Relaxed crystal structures

AcIrP (P213), relaxed in r2SCAN:
{"group": "P2_13", "cell": {"a": 6.428}, "sites": [["Ac", "4a", 0.107, 0.107, 0.107], ["Ir", "4a", 0.4107, 0.4107, 0.4107], ["P", "4a", 0.8311, 0.8311, 0.8311]]}

IrSiP (Pmn21), relaxed in r2SCAN:
{"group": "Pmn2_1", "cell": {"a": 2.864, "b": 5.287, "c": 6.011}, "sites": [["Ir", "2a", 0, 0.7414, 0], ["Si", "2a", 0, 0.9112, 0.369], ["P", "2a", 0, 0.5869, 0.6235]]}

IrAsP (P21/c), relaxed in r2SCAN:
{"group": "P2_1/c", "cell": {"a": 5.944, "b": 5.945, "c": 6.011, "beta": 111.68}, "sites": [["Ir", "4e", 0.2822, 0.009, 0.294], ["P", "4e", 0.3414, 0.3715, 0.1817], ["As", "4e", 0.1576, 0.6206, 0.3662]]}

IrSbP (P21/c), relaxed in r2SCAN:
{"group": "P2_1/c", "cell": {"a": 6.245, "b": 6.191, "c": 6.264, "beta": 112.4}, "sites": [["Ir", "4e", 0.2942, 0.0168, 0.2982], ["P", "4e", 0.3513, 0.3641, 0.1746], ["Sb", "4e", 0.1566, 0.6228, 0.3626]]}

TiIrP (F-43m), relaxed in HSEsol:
{"group": "F-43m", "cell": {"a": 5.712}, "sites": [["Ti", "4a", 0, 0, 0], ["Ir", "4c", 0.25, 0.25, 0.25], ["P", "4b", 0.5, 0.5, 0.5]]}

TiIrP (F-43m), relaxed in r2SCAN:
{"group": "F-43m", "cell": {"a": 5.768}, "sites": [["Ti", "4a", 0, 0, 0], ["Ir", "4c", 0.25, 0.25, 0.25], ["P", "4b", 0.5, 0.5, 0.5]]}

LiIrP2 (P63/mmc), relaxed in HSEsol:
{"group": "P6_3/mmc", "cell": {"a": 3.808, "c": 8.543}, "sites": [["Ir", "2a", 0, 0, 0], ["P", "4f", "1/3", "2/3", 0.1158], ["Li", "2d", "1/3", "2/3", 0.75]]}

TiIrP (P63mc), relaxed in r2SCAN:
{"group": "P6_3mc", "cell": {"a": 4.026, "c": 6.286}, "sites": [["Ti", "2a", 0, 0, 0], ["Ir", "2b", "1/3", "2/3", 0.1662], ["P", "2b", "1/3", "2/3", 0.7786]]}

IrSbP (Pbca), relaxed in r2SCAN:
{"group": "Pbca", "cell": {"a": 6.19, "b": 6.196, "c": 11.548}, "sites": [["Ir", "8c", 0.0144, 0.1201, 0.3963], ["Sb", "8c", 0.1177, 0.0115, 0.1758], ["P", "8c", 0.8609, 0.2649, 0.0708]]}

IrSbP (P21212), relaxed in r2SCAN:
{"group": "P2_12_12", "cell": {"a": 5.203, "b": 6.169, "c": 6.987}, "sites": [["Ir", "2a", 0, 0, 0.9213], ["Ir", "2a", 0, 0, 0.3266], ["P", "4c", 0.1662, 0.3742, 0.8858], ["Sb", "4c", 0.2185, 0.3734, 0.371]]}
